Relaxed structures from a DFT study of MoCl5 adsorbed on Mo(110)

They can include metastable forms and reference structures, such as a clean host or a free molecule. Learned potentials proposed many of the starting structures, and made any amorphous part.

A slab (Cl5Mo65), relaxed in rev-vdW-DF2 with the first 32 atoms held:
70
Lattice="10.9074 0 0 -3.6358 10.2836 0 0 0 25" pbc="T T F"
Mo 0 0 6
Mo 2.727 0 6
Mo 5.454 0 6
Mo 8.181 0 6
Mo -0.909 2.571 6
Mo 1.818 2.571 6
Mo 4.545 2.571 6
Mo 7.272 2.571 6
Mo -1.818 5.142 6
Mo 0.909 5.142 6
Mo 3.636 5.142 6
Mo 6.363 5.142 6
Mo -2.727 7.713 6
Mo 0 7.713 6
Mo 2.727 7.713 6
Mo 5.454 7.713 6
Mo 0.909 1.285 8.226
Mo 3.636 1.285 8.226
Mo 6.363 1.285 8.226
Mo 9.089 1.285 8.226
Mo 0 3.856 8.226
Mo 2.727 3.856 8.226
Mo 5.454 3.856 8.226
Mo 8.181 3.856 8.226
Mo -0.909 6.427 8.226
Mo 1.818 6.427 8.226
Mo 4.545 6.427 8.226
Mo 7.272 6.427 8.226
Mo -1.818 8.998 8.226
Mo 0.909 8.998 8.226
Mo 3.636 8.998 8.226
Mo 6.363 8.998 8.226
Mo 2.757 0.033 10.426
Mo 5.479 0.01 10.445
Mo -0.907 2.595 10.422
Mo 4.566 2.552 10.422
Mo 6.335 5.107 10.424
Mo 2.697 7.707 10.432
Mo 0.014 0.003 10.502
Mo 1.821 2.58 10.47
Mo 7.29 2.559 10.47
Mo 3.624 5.132 10.461
Mo 0.883 5.162 10.458
Mo 9.051 5.154 10.475
Mo -2.717 7.7 10.471
Mo -0.014 7.737 10.484
Mo 5.457 7.69 10.489
Mo 4.558 10.274 10.466
Mo 3.697 1.238 12.61
Mo 6.286 1.343 12.619
Mo 0.81 1.43 12.645
Mo 8.267 3.747 12.616
Mo 5.489 3.809 12.601
Mo -0.013 3.872 12.603
Mo 2.692 3.865 12.554
Mo 1.866 6.371 12.64
Mo 4.381 6.461 12.63
Mo 1.007 8.972 12.64
Mo 3.664 9.016 12.634
Mo -1.724 9.206 12.646
Mo 9.1 1.265 12.664
Mo 7.148 6.241 12.67
Mo -0.953 6.476 12.737
Mo 6.432 8.921 12.677
Mo -2.663 7.644 14.317
Cl 5.563 5.414 14.544
Cl 2.206 0.662 14.554
Cl 0.704 7.288 14.596
Cl 5.062 9.91 14.555
Cl 8.177 7.62 16.613

A slab (Cl5Mo65), relaxed in rev-vdW-DF2 with the first 32 atoms held:
70
Lattice="10.9074 0 0 -3.6358 10.2836 0 0 0 25" pbc="T T F"
Mo 0 0 6
Mo 2.727 0 6
Mo 5.454 0 6
Mo 8.181 0 6
Mo -0.909 2.571 6
Mo 1.818 2.571 6
Mo 4.545 2.571 6
Mo 7.272 2.571 6
Mo -1.818 5.142 6
Mo 0.909 5.142 6
Mo 3.636 5.142 6
Mo 6.363 5.142 6
Mo -2.727 7.713 6
Mo 0 7.713 6
Mo 2.727 7.713 6
Mo 5.454 7.713 6
Mo 0.909 1.285 8.226
Mo 3.636 1.285 8.226
Mo 6.363 1.285 8.226
Mo 9.089 1.285 8.226
Mo 0 3.856 8.226
Mo 2.727 3.856 8.226
Mo 5.454 3.856 8.226
Mo 8.181 3.856 8.226
Mo -0.909 6.427 8.226
Mo 1.818 6.427 8.226
Mo 4.545 6.427 8.226
Mo 7.272 6.427 8.226
Mo -1.818 8.998 8.226
Mo 0.909 8.998 8.226
Mo 3.636 8.998 8.226
Mo 6.363 8.998 8.226
Mo 2.746 0.027 10.443
Mo 5.481 0.003 10.435
Mo 7.278 2.544 10.434
Mo 1.812 2.598 10.434
Mo 3.608 5.139 10.434
Mo 6.344 5.115 10.443
Mo 0.027 -0.001 10.472
Mo -0.909 2.571 10.464
Mo 4.545 2.571 10.463
Mo 9.062 5.143 10.473
Mo 0.889 5.156 10.476
Mo -2.728 7.713 10.518
Mo -0.011 7.738 10.473
Mo 2.726 7.713 10.464
Mo 5.464 7.687 10.472
Mo 4.564 10.27 10.477
Mo 3.656 1.316 12.547
Mo 5.432 3.827 12.547
Mo 0.892 1.336 12.637
Mo 6.365 1.284 12.614
Mo 9.022 1.326 12.589
Mo 0.065 3.818 12.588
Mo 8.2 3.804 12.638
Mo 2.725 3.858 12.614
Mo 1.874 6.379 12.588
Mo 4.491 6.427 12.636
Mo 0.965 8.998 12.639
Mo 3.575 9.047 12.589
Mo 7.204 6.33 12.666
Mo -0.994 6.488 12.743
Mo 6.446 8.939 12.742
Mo -1.749 9.095 12.666
Mo 8.173 7.718 14.641
Cl 8.67 5.244 14.728
Cl 5.675 7.369 14.727
Cl -0.238 8.08 14.729
Cl -3.242 10.189 14.727
Cl 8.169 7.718 17.019

A slab (Cl5Mo65), relaxed in rev-vdW-DF2 with the first 32 atoms held:
70
Lattice="10.9074 0 0 -3.6358 10.2836 0 0 0 25" pbc="T T F"
Mo 0 0 6
Mo 2.727 0 6
Mo 5.454 0 6
Mo 8.181 0 6
Mo -0.909 2.571 6
Mo 1.818 2.571 6
Mo 4.545 2.571 6
Mo 7.272 2.571 6
Mo -1.818 5.142 6
Mo 0.909 5.142 6
Mo 3.636 5.142 6
Mo 6.363 5.142 6
Mo -2.727 7.713 6
Mo 0 7.713 6
Mo 2.727 7.713 6
Mo 5.454 7.713 6
Mo 0.909 1.285 8.226
Mo 3.636 1.285 8.226
Mo 6.363 1.285 8.226
Mo 9.089 1.285 8.226
Mo 0 3.856 8.226
Mo 2.727 3.856 8.226
Mo 5.454 3.856 8.226
Mo 8.181 3.856 8.226
Mo -0.909 6.427 8.226
Mo 1.818 6.427 8.226
Mo 4.545 6.427 8.226
Mo 7.272 6.427 8.226
Mo -1.818 8.998 8.226
Mo 0.909 8.998 8.226
Mo 3.636 8.998 8.226
Mo 6.363 8.998 8.226
Mo 7.288 2.575 10.432
Mo 6.365 5.126 10.442
Mo 3.654 5.171 10.447
Mo -0.012 7.697 10.42
Mo 4.527 10.282 10.445
Mo 5.441 0.006 10.457
Mo -0.905 2.557 10.469
Mo 1.824 2.562 10.485
Mo 4.544 2.575 10.483
Mo -1.814 5.137 10.465
Mo 0.926 5.151 10.464
Mo -2.723 7.706 10.474
Mo 2.726 7.719 10.476
Mo 5.479 7.715 10.468
Mo -0.899 10.281 10.471
Mo 7.263 10.266 10.46
Mo 0.938 1.209 12.631
Mo 6.391 1.273 12.622
Mo 9.052 1.311 12.629
Mo 5.518 3.822 12.605
Mo 8.14 3.922 12.591
Mo -0.84 6.339 12.608
Mo 4.585 6.369 12.605
Mo 1.75 6.525 12.639
Mo -1.779 8.902 12.626
Mo 0.892 8.983 12.638
Mo 3.698 8.977 12.579
Mo 6.282 9.035 12.598
Mo -0.001 3.859 12.688
Mo 2.759 3.882 12.689
Mo 7.29 6.402 12.655
Mo 3.587 1.322 12.759
Cl 5.081 0.258 14.539
Cl 7.571 8.124 14.535
Mo 2.014 2.47 14.563
Cl 3.127 5.829 14.571
Cl -0.46 2.17 14.65
Cl 3.307 2.477 16.461

A slab (Cl5Mo65), relaxed in rev-vdW-DF2 with the first 32 atoms held:
70
Lattice="10.9074 0 0 -3.6358 10.2836 0 0 0 25" pbc="T T F"
Mo 0 0 6
Mo 2.727 0 6
Mo 5.454 0 6
Mo 8.181 0 6
Mo -0.909 2.571 6
Mo 1.818 2.571 6
Mo 4.545 2.571 6
Mo 7.272 2.571 6
Mo -1.818 5.142 6
Mo 0.909 5.142 6
Mo 3.636 5.142 6
Mo 6.363 5.142 6
Mo -2.727 7.713 6
Mo 0 7.713 6
Mo 2.727 7.713 6
Mo 5.454 7.713 6
Mo 0.909 1.285 8.226
Mo 3.636 1.285 8.226
Mo 6.363 1.285 8.226
Mo 9.089 1.285 8.226
Mo 0 3.856 8.226
Mo 2.727 3.856 8.226
Mo 5.454 3.856 8.226
Mo 8.181 3.856 8.226
Mo -0.909 6.427 8.226
Mo 1.818 6.427 8.226
Mo 4.545 6.427 8.226
Mo 7.272 6.427 8.226
Mo -1.818 8.998 8.226
Mo 0.909 8.998 8.226
Mo 3.636 8.998 8.226
Mo 6.363 8.998 8.226
Mo 5.449 0.009 10.462
Mo 8.172 0 10.455
Mo 1.82 2.58 10.463
Mo 4.539 2.582 10.473
Mo 7.277 2.559 10.473
Mo 9.996 2.562 10.463
Mo 3.644 5.142 10.455
Mo 6.367 5.134 10.462
Mo 9.081 5.147 10.466
Mo 0.921 5.151 10.454
Mo -2.721 7.706 10.459
Mo -0.006 7.72 10.458
Mo 2.727 7.721 10.468
Mo 5.453 7.705 10.468
Mo -0.9 10.279 10.466
Mo 7.259 10.275 10.454
Mo 3.679 1.23 12.626
Mo 0.898 1.262 12.586
Mo 6.362 1.274 12.609
Mo 0.009 3.878 12.584
Mo 5.454 3.868 12.609
Mo 8.136 3.912 12.625
Mo 1.825 6.443 12.571
Mo 4.56 6.428 12.589
Mo -0.964 6.484 12.644
Mo 7.232 6.457 12.615
Mo -1.764 8.94 12.643
Mo 0.947 8.969 12.615
Mo 3.62 8.998 12.588
Mo 6.355 8.983 12.572
Mo 9.068 1.273 12.72
Mo 2.748 3.869 12.719
Cl 2.104 0.582 14.678
Mo 0.46 2.576 14.75
Cl -1.192 4.572 14.674
Cl 9.426 1.059 15.086
Cl 2.402 4.09 15.087
Cl 0.455 2.578 17.142
